Relaxed structures from a DFT study of one W atom on free-standing monolayer 1H-NbS2 with one S vacancy in the upper face

They can include metastable forms and reference structures, such as a clean host or a free molecule. Learned potentials proposed many of the starting structures, and made any amorphous part.

A slab (Nb16S31W, net moment 2 μB), relaxed in rev-vdW-DF2:
48
Lattice="13.3287 0 0 -6.6643 11.543 0 0 0 17" pbc="T T F"
S 13.27 0.011 6.731
S 1.642 3.039 6.884
S -3.201 11.459 6.86
S 6.704 0.011 7.014
S 9.986 0.055 7.018
S 11.613 2.899 7.046
S -4.984 8.647 7.039
S 4.95 8.608 6.971
S 5.006 2.939 7.068
S 8.336 2.917 7.091
S 3.354 5.739 7.09
S -0.041 5.792 7.083
S 6.681 5.8 7.144
S 9.939 5.787 7.122
S -1.666 8.617 7.055
S 1.645 8.616 7.058
Nb 1.706 0.931 8.144
Nb 6.651 9.724 8.419
Nb 11.744 0.905 8.521
Nb 5.03 0.981 8.542
Nb 3.365 9.647 8.538
Nb 8.312 0.974 8.625
Nb 0.005 3.786 8.566
Nb 3.273 3.779 8.627
Nb 1.67 6.688 8.637
Nb -3.299 9.616 8.575
Nb -0.01 9.65 8.596
Nb 6.688 3.838 8.688
Nb 9.982 3.867 8.682
Nb -1.701 6.73 8.664
Nb 4.978 6.768 8.652
Nb 8.329 6.786 8.705
S 3.365 0.008 10.138
S 10.09 0.014 10.113
S 1.518 2.531 10.1
S 11.698 2.794 10.137
S 1.685 8.663 10.133
S 5.05 8.784 10.109
S 6.653 0.009 10.17
S 4.967 2.856 10.172
S 8.341 2.866 10.238
S -0.009 5.706 10.178
S 3.333 5.706 10.203
S 6.646 5.806 10.228
S -1.688 8.69 10.183
S 9.971 5.791 10.255
S -5.088 8.941 10.265
W -5.63 11.355 10.269

A slab (Nb16S31W, net moment 2 μB), relaxed in rev-vdW-DF2:
48
Lattice="13.3287 0 0 -6.6643 11.543 0 0 0 17" pbc="T T F"
S -6.638 11.502 6.723
S -1.661 3.063 6.873
S 3.208 11.474 6.887
S 3.402 0.003 6.982
S 1.674 2.915 7.049
S -3.353 5.825 7.01
S 5.017 8.63 7.008
S 8.306 8.637 6.997
S -1.617 8.679 7.05
S 6.683 0.056 7.095
S 4.965 2.907 7.149
S 8.283 2.888 7.064
S 3.355 5.737 7.107
S 0.043 5.816 7.053
S 6.631 5.782 7.079
S 1.671 8.636 7.074
Nb 11.695 1.025 8.133
Nb 1.568 0.908 8.433
Nb 9.955 3.898 8.543
Nb -3.365 9.642 8.536
Nb 3.407 9.652 8.547
Nb 6.681 9.696 8.493
Nb 8.428 0.976 8.626
Nb 0.001 3.901 8.582
Nb -1.677 6.729 8.593
Nb 8.331 6.724 8.613
Nb 0.041 9.653 8.635
Nb 4.985 0.951 8.657
Nb 3.286 3.861 8.703
Nb 6.669 3.906 8.683
Nb 1.701 6.722 8.656
Nb 4.986 6.748 8.667
S 10.393 0.069 10.08
S -1.697 2.956 10.143
S -1.677 8.695 10.135
S -5.052 8.75 10.103
S 5.072 8.76 10.132
S -3.464 11.54 10.11
S 6.729 0.055 10.2
S 4.979 2.882 10.224
S 8.374 2.897 10.172
S -3.331 5.792 10.167
S -0.007 5.772 10.181
S 6.669 5.819 10.23
S 1.74 8.715 10.169
W -0.357 1.051 10.277
S 1.478 2.697 10.268
S 3.341 5.776 10.253

A slab (Nb16S31W, net moment 2 μB), relaxed in rev-vdW-DF2:
48
Lattice="13.3287 0 0 -6.6643 11.543 0 0 0 17" pbc="T T F"
S -4.561 8.526 6.676
S 4.513 8.522 6.662
S 3.369 0.01 6.943
S 9.932 0.003 6.944
S 6.646 5.923 6.921
S 6.653 0.062 7.018
S 1.653 2.898 6.961
S 5.008 2.924 6.979
S 8.289 2.924 6.978
S 11.638 2.9 6.954
S 3.32 5.741 7.02
S 9.974 5.74 7.015
S -0.02 5.775 7.006
S -1.613 8.681 7.016
S 1.577 8.682 7.019
W 6.637 9.048 7.255
S 6.645 11.381 7.663
Nb 1.888 1.058 8.539
Nb 11.408 1.07 8.536
Nb -0.019 3.827 8.541
Nb 6.645 3.902 8.532
Nb 4.979 6.787 8.54
Nb 8.317 6.779 8.538
Nb 3.275 9.607 8.548
Nb 4.96 1.005 8.56
Nb 8.343 1.014 8.561
Nb 3.351 3.823 8.564
Nb 9.946 3.826 8.565
Nb -1.692 6.749 8.569
Nb 1.649 6.736 8.571
Nb -3.305 9.611 8.552
Nb -0.022 9.694 8.594
Nb 6.632 9.643 9.599
S 6.654 0.075 10.128
S 1.63 2.874 10.13
S 5.021 2.93 10.12
S 8.277 2.932 10.122
S 11.66 2.878 10.134
S -0.022 5.76 10.113
S 3.326 5.768 10.107
S 6.646 5.834 10.104
S 9.964 5.768 10.11
S -1.658 8.674 10.133
S 1.626 8.678 10.128
S -3.345 11.534 10.171
S 3.329 11.524 10.169
S -4.765 8.564 10.322
S 4.712 8.554 10.338

A slab (Nb16S31W, net moment 2 μB), relaxed in rev-vdW-DF2:
48
Lattice="13.3287 0 0 -6.6643 11.543 0 0 0 17" pbc="T T F"
W -5.162 10.675 6.613
S 3.555 0.059 6.933
S 8.391 8.435 6.933
S 1.669 2.89 7.081
S -1.614 8.627 7.094
S 4.996 8.653 7.081
S 6.715 0.028 7.172
S 9.94 0.037 7.185
S 5.02 2.928 7.179
S 8.325 2.889 7.156
S 11.602 2.916 7.185
S -0.004 5.75 7.172
S 6.639 5.732 7.179
S 9.997 5.714 7.172
S 3.364 5.753 7.174
S 1.683 8.671 7.172
S 13.12 0.12 7.649
Nb 1.875 1.011 8.649
Nb 6.726 9.413 8.65
Nb -3.261 9.578 8.609
Nb 5.044 0.99 8.721
Nb 0.015 3.811 8.715
Nb 3.297 3.811 8.725
Nb -1.702 6.746 8.714
Nb 1.678 6.727 8.712
Nb 8.329 6.679 8.721
Nb 5.012 6.782 8.725
Nb -0.029 9.644 8.714
Nb 3.371 9.624 8.716
Nb 8.319 1.041 8.777
Nb 11.41 1.108 8.847
Nb 6.708 3.822 8.76
Nb 9.922 3.818 8.777
S -4.963 8.666 10.224
S -3.323 11.508 10.224
S 6.647 -0.001 10.3
S 1.605 2.817 10.285
S 4.979 2.886 10.291
S -3.34 5.786 10.3
S -0.005 5.771 10.258
S 3.356 5.758 10.268
S 6.655 5.788 10.291
S -1.694 8.673 10.263
S 1.664 8.662 10.258
S 5.028 8.745 10.285
S 8.306 2.9 10.387
S -1.657 2.951 10.371
S 3.28 11.502 10.371

A slab (Nb16S31W, net moment 2 μB), relaxed in rev-vdW-DF2:
48
Lattice="13.3287 0 0 -6.6643 11.543 0 0 0 17" pbc="T T F"
S 4.661 8.437 6.655
S -4.71 8.625 6.804
S -1.615 3.07 6.927
S 3.202 11.527 6.889
S 6.675 5.684 6.988
S -3.338 5.811 7.042
S 1.58 8.652 7.048
S 8.293 2.853 7.1
S 3.265 5.644 7.053
S -0.012 5.813 7.062
S -1.624 8.704 7.099
S 3.345 0.063 7.176
S 6.651 0.053 7.165
S 1.675 2.845 7.172
S 4.985 2.844 7.166
S -6.571 11.522 7.504
Nb 6.542 9.092 7.841
Nb 11.428 1.081 8.278
Nb 4.971 6.622 8.51
Nb 8.255 6.749 8.538
Nb 3.315 9.61 8.491
Nb 0.001 3.91 8.629
Nb 9.971 3.889 8.575
Nb 1.67 6.731 8.626
Nb -1.67 6.769 8.635
Nb -3.295 9.657 8.636
Nb 8.385 0.96 8.678
Nb 3.351 3.837 8.728
Nb 6.67 3.873 8.683
Nb 0.036 9.658 8.69
Nb 5.029 0.968 8.783
Nb 1.789 1.026 8.878
W 6.061 10.742 9.735
S 5.017 8.621 9.962
S 8.062 8.982 9.959
S 11.657 2.859 10.07
S 9.939 5.844 10.142
S 8.378 2.885 10.203
S -0.011 5.816 10.21
S 3.346 5.809 10.196
S 6.665 5.826 10.161
S -1.685 8.683 10.221
S 1.754 8.684 10.165
S 3.737 11.451 10.215
S 6.762 0.011 10.283
S 1.591 2.937 10.313
S 5.028 2.909 10.292
S -3.31 11.504 10.345

A slab (Nb16S31W, net moment 2 μB), relaxed in rev-vdW-DF2:
48
Lattice="13.3287 0 0 -6.6643 11.543 0 0 0 17" pbc="T T F"
S -0.906 3.227 6.109
S 1.927 2.797 7.087
S 0.008 5.917 7.162
S 4.976 8.517 7.25
S 10.073 0.146 7.323
S 3.396 5.727 7.284
S 8.375 8.473 7.303
S -1.624 8.629 7.298
S 1.717 8.69 7.275
S -3.208 11.476 7.253
S 6.761 0.043 7.413
S 5.082 2.837 7.397
S 6.69 5.649 7.409
Nb 10.721 2.605 7.491
S 8.322 2.871 7.631
S 10.045 5.456 7.595
S 6.69 11.403 7.653
Nb 0.097 3.823 8.407
Nb 1.815 1.002 8.699
Nb 1.729 6.72 8.775
Nb 6.62 9.337 8.808
Nb -3.341 9.577 8.837
Nb 5.02 0.916 8.948
Nb 3.322 3.806 8.85
Nb -1.654 6.746 8.868
Nb 5.032 6.66 8.903
Nb 0.055 9.605 8.877
Nb 3.383 9.602 8.856
W 11.649 0.683 9.025
Nb 8.265 6.646 8.999
Nb 8.363 0.871 9.093
Nb 6.56 3.819 9.084
Nb 9.533 3.969 9.638
S -1.639 2.895 9.831
S 0.02 5.619 10.229
S 1.543 2.849 10.251
S 3.28 5.724 10.408
S 1.707 8.59 10.4
S 4.977 8.597 10.45
S -1.642 8.653 10.423
S 8.301 8.685 10.449
S -3.448 11.499 10.397
S 4.863 2.819 10.532
S -0.027 11.44 10.531
S 6.604 5.766 10.592
S 3.444 11.412 10.576
S -3.27 5.997 10.711
S 8.064 2.68 10.891

A slab (Nb16S31W, net moment 2 μB), relaxed in rev-vdW-DF2:
48
Lattice="13.3287 0 0 -6.6643 11.543 0 0 0 17" pbc="T T F"
S 9.771 0.67 6.257
S -1.685 3.379 6.718
S 1.702 2.904 6.962
S 8.205 3.111 6.984
S -3.388 11.526 6.99
S -0.042 11.52 6.959
S 4.955 2.883 7.094
S -3.377 5.963 7.12
S 0.112 5.976 7.1
S -1.653 8.73 7.092
S 3.386 5.743 7.25
S 8.259 8.616 7.199
S 6.623 5.77 7.263
S 5.109 8.384 7.386
S 1.996 8.866 7.367
W 3.977 10.411 7.444
S 6.382 11.296 7.382
Nb 11.463 1.45 8.015
Nb 8.385 1.014 8.315
Nb 1.633 0.981 8.452
Nb 0.048 3.919 8.489
Nb 9.937 3.938 8.52
Nb 4.961 0.943 8.572
Nb 0.019 9.66 8.639
Nb 3.295 3.78 8.695
Nb 6.607 3.781 8.71
Nb -1.632 6.798 8.666
Nb -3.364 9.654 8.653
Nb 1.749 6.706 8.812
Nb 8.296 6.742 8.802
Nb 6.727 9.39 8.891
Nb 4.988 6.533 8.978
Nb 3.424 9.011 9.523
S 3.556 11.511 9.583
S -1.649 2.879 9.936
S 3.211 0.048 10.12
S 6.784 0.064 10.064
S 1.522 2.745 10.113
S 8.405 2.792 10.079
S 4.955 2.749 10.231
S -3.258 5.749 10.218
S -0.017 5.71 10.208
S -1.672 8.729 10.207
S 3.261 5.567 10.418
S 6.779 5.579 10.394
S -4.866 8.651 10.38
S 1.364 8.591 10.549
S 5.326 8.397 10.743

A slab (Nb16S31W, net moment 2 μB), relaxed in rev-vdW-DF2:
48
Lattice="13.3287 0 0 -6.6643 11.543 0 0 0 17" pbc="T T F"
S 1.644 2.936 6.652
S 5.035 2.905 6.697
S 3.384 5.852 6.718
S -3.323 11.46 6.676
S 8.377 2.864 6.84
S 0.017 5.745 6.777
S 6.686 5.82 6.799
S -1.636 8.634 6.794
S 1.734 8.724 6.832
S 5.112 9.045 6.794
S 0.037 11.54 6.804
S 10.029 5.691 6.863
S 8.293 8.678 6.929
S 9.974 0.037 7.035
S 11.815 2.482 7.037
W 5.664 11.407 7.264
Nb 1.791 1.044 8.111
Nb 3.362 3.871 8.215
Nb 4.991 0.994 8.264
Nb 6.676 3.846 8.316
Nb 1.715 6.756 8.311
Nb 5.014 6.781 8.324
Nb 0.041 3.861 8.358
Nb -1.631 6.712 8.364
Nb 8.341 6.706 8.427
Nb -3.282 9.594 8.367
Nb 0.011 9.627 8.374
Nb 8.222 0.993 8.488
Nb 9.975 3.776 8.458
Nb 3.305 9.616 8.512
Nb 6.638 9.356 8.734
Nb 11.148 1.119 9.156
S 0.036 0.099 9.484
S 3.303 0.04 9.825
S 1.723 2.873 9.816
S 4.954 2.899 9.84
S 3.361 5.733 9.835
S 6.516 0.012 9.942
S -3.302 5.75 9.95
S 0.061 5.782 9.9
S 6.615 5.757 9.899
S -1.641 8.634 9.93
S 8.26 2.943 10.005
S 1.616 8.589 9.958
S -4.814 8.622 10.077
S 4.909 8.551 10.119
S -1.555 3.152 10.195
S 2.973 11.369 10.348

A slab (Nb16S31W, net moment 4 μB), relaxed in rev-vdW-DF2:
48
Lattice="13.3287 0 0 -6.6643 11.543 0 0 0 17" pbc="T T F"
S 8.053 2.751 6.726
S -3.295 6.012 6.821
S 3.295 0.007 7.044
S 1.686 2.916 7.038
S 4.892 2.896 7.038
S 6.596 5.841 6.986
S -6.629 11.541 6.973
S -0.025 11.511 7.037
S 3.319 11.49 6.954
S 0.037 5.809 7.055
S 3.308 5.817 7.099
S -1.643 8.685 7.071
S 4.939 8.667 7.095
S 8.305 8.681 7.065
S 1.695 8.673 7.155
S 11.643 2.888 7.614
Nb 9.544 4.007 8.007
W 11.628 0.701 8.474
Nb 8.328 0.953 8.521
Nb 6.577 3.913 8.501
Nb 1.627 0.98 8.601
Nb 4.979 0.953 8.598
Nb 0.18 3.953 8.649
Nb -1.661 6.732 8.58
Nb 8.285 6.701 8.557
Nb -3.327 9.647 8.619
Nb 6.621 9.639 8.603
Nb 3.302 3.886 8.656
Nb 1.689 6.735 8.706
Nb 5 6.748 8.655
Nb 0.003 9.647 8.664
Nb 3.363 9.714 8.694
Nb 10.702 2.717 10.018
S 8.313 2.924 10.01
S 10.081 5.492 10.016
S 13.262 0.066 10.144
S 5.011 2.898 10.142
S 8.328 8.626 10.137
S 3.303 0.017 10.178
S 6.703 0.069 10.156
S 1.636 2.861 10.237
S -0.051 5.771 10.232
S 3.346 5.794 10.242
S 6.682 5.755 10.156
S -1.681 8.616 10.181
S 1.684 8.708 10.232
S 5 8.678 10.214
S 10.044 0.261 10.274

A slab (Nb16S31W, net moment 2 μB), relaxed in rev-vdW-DF2:
48
Lattice="13.3287 0 0 -6.6643 11.543 0 0 0 17" pbc="T T F"
S 8.071 2.739 6.175
S 3.122 11.391 6.223
S -3.296 5.952 6.285
S 6.608 5.738 6.431
S 4.947 8.524 6.402
S 8.297 8.643 6.438
S 4.921 2.854 6.504
S 1.635 8.524 6.524
S -1.658 8.634 6.51
S -3.297 11.539 6.517
S -0.079 11.465 6.463
S 3.287 5.685 6.579
S 1.612 2.923 6.737
S 0.007 5.58 6.749
S 0.215 0.051 6.969
S -1.613 2.849 7.182
Nb 9.599 3.946 7.459
W 11.417 0.521 7.622
Nb 8.281 0.89 7.914
Nb 6.602 3.817 7.987
Nb 8.266 6.695 7.97
Nb 6.549 9.442 7.964
Nb 3.341 9.526 8.012
Nb 5.028 0.957 8.096
Nb -1.673 6.744 8.077
Nb 5.005 6.684 8.066
Nb -3.363 9.588 8.056
Nb 0.028 9.581 8.075
Nb 1.994 1.038 8.217
Nb 3.388 3.805 8.183
Nb 1.716 6.696 8.181
Nb 0.12 3.815 8.606
S 9.993 5.586 9.411
Nb 10.764 2.39 9.459
S 8.391 2.865 9.459
S 10.112 0.013 9.552
S 6.692 5.72 9.581
S -1.681 8.633 9.633
S 4.984 8.61 9.627
S 8.258 8.633 9.567
S 0.089 11.534 9.595
S 5.115 2.856 9.675
S 3.392 5.752 9.71
S 1.7 8.672 9.66
S -3.222 11.428 9.736
S -0.021 5.918 9.809
S 1.926 2.786 9.913
S -0.894 3.107 10.825

A slab (Nb16S31W, net moment 2 μB), relaxed in rev-vdW-DF2:
48
Lattice="13.3287 0 0 -6.6643 11.543 0 0 0 17" pbc="T T F"
S 8.064 2.68 6.108
S -3.271 5.997 6.288
S 6.604 5.767 6.408
S 3.444 11.413 6.425
S 4.863 2.819 6.468
S -0.026 11.44 6.469
S 3.28 5.724 6.592
S 1.707 8.59 6.6
S 4.977 8.597 6.551
S -1.642 8.654 6.577
S 8.301 8.685 6.552
S -3.449 11.499 6.604
S 1.542 2.849 6.749
S 0.019 5.618 6.772
S -1.639 2.895 7.169
Nb 9.532 3.969 7.36
Nb 8.363 0.871 7.908
Nb 6.559 3.819 7.916
W 11.65 0.683 7.976
Nb 8.265 6.646 8.001
Nb 5.02 0.916 8.052
Nb 3.322 3.806 8.149
Nb -1.654 6.747 8.132
Nb 5.031 6.66 8.097
Nb 0.055 9.605 8.123
Nb 3.383 9.603 8.145
Nb 1.729 6.72 8.225
Nb 6.62 9.337 8.193
Nb -3.341 9.577 8.163
Nb 1.814 1.002 8.302
Nb 0.097 3.822 8.594
S 6.689 11.402 9.349
S 8.321 2.872 9.368
S 10.046 5.454 9.404
Nb 10.722 2.606 9.51
S 6.76 0.043 9.588
S 5.082 2.837 9.603
S 6.69 5.649 9.591
S 10.073 0.146 9.678
S 3.395 5.727 9.716
S 8.376 8.472 9.698
S -1.624 8.629 9.702
S 1.717 8.69 9.725
S -3.208 11.476 9.748
S 0.008 5.918 9.838
S 4.975 8.517 9.751
S 1.928 2.797 9.914
S -0.906 3.228 10.892

A slab (Nb16S31W, net moment 2 μB), relaxed in rev-vdW-DF2:
48
Lattice="13.3287 0 0 -6.6643 11.543 0 0 0 17" pbc="T T F"
S -6.337 11.354 6.584
S 3.402 0.019 7.11
S -1.746 3.06 7.051
S 8.349 8.587 7.11
S 3.143 11.526 7.05
S 6.654 0.038 7.188
S 1.671 2.888 7.177
S 3.376 5.746 7.25
S 0.026 5.76 7.225
S 9.959 5.761 7.189
S -1.612 8.626 7.182
S 1.69 8.64 7.225
S 5 8.651 7.177
S 4.952 2.92 7.28
S 8.266 2.923 7.259
S 6.612 5.795 7.28
W 11.869 0.844 7.51
Nb 1.608 0.834 8.563
Nb 6.746 9.735 8.563
Nb -0.011 3.78 8.743
Nb -3.33 9.618 8.654
Nb 3.387 9.664 8.743
Nb 5.005 0.954 8.777
Nb 8.264 0.975 8.793
Nb 3.277 3.868 8.844
Nb 9.952 3.899 8.794
Nb -1.696 6.693 8.753
Nb 1.705 6.711 8.787
Nb 8.341 6.732 8.777
Nb 4.953 6.771 8.844
Nb 0.02 9.665 8.753
Nb 6.616 3.875 8.86
Nb 12.095 0.712 9.977
S -5.051 8.771 10.219
S -3.456 11.532 10.219
S 1.502 2.63 10.309
S -0.003 5.733 10.302
S -1.683 8.667 10.267
S 1.699 8.68 10.301
S 5.138 8.928 10.309
S 6.636 0.009 10.364
S 4.929 2.858 10.374
S 8.326 2.888 10.374
S -1.7 2.991 10.416
S 3.321 5.778 10.406
S 6.653 5.845 10.374
S 9.974 5.792 10.365
S 3.224 11.52 10.415

A slab (Nb16S31W, net moment 2 μB), relaxed in rev-vdW-DF2:
48
Lattice="13.3287 0 0 -6.6643 11.543 0 0 0 17" pbc="T T F"
S 13.292 0.051 6.731
S -4.857 8.592 6.861
S 4.857 8.606 6.882
S 3.35 0 7.038
S 9.962 0.043 7.04
S 11.612 2.875 7.015
S 1.687 2.958 6.971
S 10.01 5.738 7.012
S 6.625 0.048 7.118
S 4.985 2.863 7.143
S 8.309 2.872 7.088
S 6.625 5.745 7.067
S 0.028 5.816 7.056
S 3.375 5.773 7.09
S -1.628 8.683 7.053
S 1.631 8.687 7.082
Nb 6.714 9.608 8.143
Nb 1.569 0.925 8.42
Nb 11.75 0.929 8.517
Nb -0.006 3.811 8.537
Nb 8.334 6.7 8.541
Nb 9.979 3.863 8.622
Nb -1.694 6.732 8.594
Nb 1.711 6.757 8.636
Nb 5.032 6.825 8.626
Nb -3.307 9.599 8.574
Nb 3.391 9.654 8.562
Nb 4.955 0.942 8.703
Nb 8.308 0.97 8.678
Nb 6.689 3.836 8.686
Nb 3.295 3.852 8.651
Nb -0.012 9.658 8.662
S 10.096 0.021 10.134
S 1.584 2.783 10.109
S 11.699 2.804 10.111
S 0.008 5.758 10.132
S -4.983 8.629 10.137
S 5.235 8.97 10.097
S 4.963 2.89 10.226
S 8.356 2.891 10.236
S 3.393 5.809 10.202
S 6.678 5.819 10.17
S 9.987 5.781 10.169
S -1.701 8.664 10.182
S 1.722 8.704 10.175
S 6.639 0.018 10.253
W -5.975 10.745 10.269
S -3.616 11.485 10.264

A slab (Nb16S31W, net moment 2 μB), relaxed in rev-vdW-DF2:
48
Lattice="13.3287 0 0 -6.6643 11.543 0 0 0 17" pbc="T T F"
S 9.836 0.414 6.378
S -1.657 3.23 6.616
S 5.28 8.386 6.607
S 3.358 0.054 6.845
S 1.743 3.003 6.806
S 8.257 3.004 6.828
S 4.98 2.91 6.943
S -3.361 5.892 6.943
S 0.003 11.524 6.896
S 6.643 5.746 6.976
S 3.327 5.862 7.007
S 0.067 5.958 6.967
S -4.999 8.661 6.982
S -1.634 8.727 6.978
S 1.921 8.798 7.411
W 3.947 10.034 7.488
S 6.531 11.395 7.473
Nb 11.469 1.361 8.005
Nb 8.372 1.026 8.315
Nb 1.756 1.12 8.296
Nb 0.05 3.905 8.376
Nb 9.93 3.894 8.39
Nb 5.019 0.968 8.471
Nb 6.654 3.811 8.5
Nb 3.333 3.925 8.507
Nb 8.267 6.732 8.546
Nb -1.669 6.774 8.522
Nb -3.353 9.686 8.481
Nb 5.033 6.766 8.594
Nb 6.555 9.255 8.572
Nb -0.068 9.688 8.62
Nb 1.703 6.696 8.688
S 3.552 11.424 9.596
Nb 3.314 9.002 9.75
S -1.642 2.858 9.856
S 3.238 0.09 9.977
S 6.745 0.093 10.049
S 1.615 2.861 9.974
S 8.386 2.853 9.991
S 9.99 5.754 10.039
S 4.975 2.873 10.05
S -0.067 5.701 10.086
S 6.679 5.669 10.092
S -4.941 8.71 10.105
S -1.777 8.704 10.096
S 3.359 5.752 10.216
S 1.169 8.543 10.534
S 5.396 8.391 10.622

A slab (Nb16S31W, net moment 2 μB), relaxed in rev-vdW-DF2:
48
Lattice="13.3287 0 0 -6.6643 11.543 0 0 0 17" pbc="T T F"
S -0.048 0.086 6.654
S 3.318 0.068 6.841
S -1.699 2.948 6.845
S 1.685 2.913 6.84
S -4.972 8.63 6.817
S 4.96 8.662 6.844
S 9.985 0.041 6.858
S 6.659 0.058 6.891
S 4.974 2.936 6.922
S 8.315 2.937 6.941
S -0.014 5.804 6.923
S 3.349 5.79 6.919
S -1.655 8.671 6.898
S 1.663 8.684 6.907
S 6.646 5.8 6.973
S 9.951 5.763 6.953
Nb 6.646 9.746 8.225
W 11.718 0.95 8.273
Nb 1.574 0.977 8.337
Nb 0.01 3.791 8.411
Nb -3.382 9.695 8.384
Nb 3.335 9.661 8.435
Nb 4.999 1.008 8.464
Nb 8.304 1.011 8.461
Nb 6.618 3.846 8.526
Nb 10.02 3.809 8.505
Nb 3.294 3.875 8.492
Nb -1.697 6.752 8.482
Nb 1.688 6.752 8.474
Nb 4.959 6.776 8.495
Nb 8.321 6.807 8.504
Nb 0 9.682 8.452
S 3.21 0.045 9.95
S 6.646 0.041 10.031
S 10.071 0.076 10.025
S 11.763 2.705 9.987
S 1.609 2.814 9.997
S -0.02 5.745 9.999
S -1.707 8.714 9.989
S 1.689 8.716 10.014
S -5.093 8.86 9.961
S 4.946 2.9 10.066
S 8.33 2.902 10.058
S 3.324 5.793 10.061
S 6.645 5.82 10.051
S 9.968 5.774 10.057
S 5.068 8.802 10.054
Nb 5.747 11.127 10.346

A slab (Nb16S31W, net moment 2 μB), relaxed in rev-vdW-DF2:
48
Lattice="13.3287 0 0 -6.6643 11.543 0 0 0 17" pbc="T T F"
W -0.03 1.731 6.612
S 1.812 3.025 6.928
S 11.464 3.032 6.932
S -0.021 5.814 7.098
S -3.34 11.529 7.079
S 3.301 11.53 7.083
S 6.646 0.018 7.176
S 5.026 2.865 7.185
S 8.26 2.864 7.183
S 6.644 5.747 7.158
S 3.359 5.783 7.172
S 9.928 5.785 7.173
S -1.704 8.645 7.171
S 1.661 8.648 7.176
S 4.983 8.57 7.179
S 8.309 8.57 7.184
S 6.644 11.287 7.63
Nb 1.797 1.093 8.642
Nb 11.492 1.097 8.648
Nb -0.023 3.91 8.604
Nb 4.928 0.932 8.73
Nb 8.355 0.93 8.732
Nb 3.358 3.852 8.722
Nb 9.924 3.858 8.723
Nb -1.695 6.685 8.716
Nb 1.656 6.678 8.717
Nb -3.376 9.628 8.716
Nb -0.027 9.62 8.717
Nb 3.34 9.626 8.715
Nb 6.646 3.892 8.764
Nb 5.029 6.67 8.776
Nb 8.253 6.665 8.778
Nb 6.644 9.316 8.836
S -1.665 2.892 10.223
S 1.617 2.887 10.22
S 6.644 0.005 10.277
S 4.967 2.851 10.292
S 8.319 2.85 10.295
S -0.022 5.716 10.259
S 3.304 5.739 10.303
S 9.985 5.741 10.304
S -1.688 8.635 10.265
S 1.646 8.637 10.258
S -3.445 11.506 10.286
S 3.407 11.503 10.286
S 6.642 5.729 10.388
S -4.961 8.62 10.366
S 4.922 8.617 10.368

A slab (Nb16S31W, net moment 2 μB), relaxed in rev-vdW-DF2:
48
Lattice="13.3287 0 0 -6.6643 11.543 0 0 0 17" pbc="T T F"
S 3.287 5.691 6.724
S 6.66 5.727 6.693
S 4.937 8.647 6.655
S -4.926 8.68 6.684
S 1.392 2.612 6.801
S 4.962 2.84 6.8
S 8.365 2.854 6.846
S -0.028 5.683 6.835
S 10.012 5.741 6.81
S -1.64 8.642 6.806
S 1.692 8.657 6.782
S 3.273 0.018 6.93
S 6.737 0.014 6.861
S 10.418 0.069 7.029
S 11.618 2.895 7.024
W -0.376 0.957 7.246
Nb 6.648 9.441 8.124
Nb 4.996 6.692 8.223
Nb 3.298 3.818 8.33
Nb 6.662 3.853 8.319
Nb 1.669 6.682 8.317
Nb 8.284 6.713 8.272
Nb 5.011 0.967 8.425
Nb -1.673 6.71 8.382
Nb -3.299 9.592 8.374
Nb 0.03 9.603 8.367
Nb 3.337 9.583 8.359
Nb 8.386 1.003 8.451
Nb -0.016 3.879 8.514
Nb 9.908 3.918 8.489
Nb 1.873 1.129 8.744
Nb 11.274 1.327 9.143
S 6.594 11.452 9.453
S 3.377 5.769 9.841
S 5.027 8.607 9.825
S 8.276 8.65 9.835
S 4.982 2.931 9.902
S 6.623 5.796 9.856
S 9.907 5.888 9.944
S -1.639 8.649 9.93
S 1.683 8.603 9.903
S 0.025 11.534 9.946
S 8.241 2.908 9.996
S 0.031 5.85 9.965
S 1.712 3.026 10.125
S -3.221 11.402 10.083
S 3.16 11.319 10.194
S -1.701 3.277 10.345
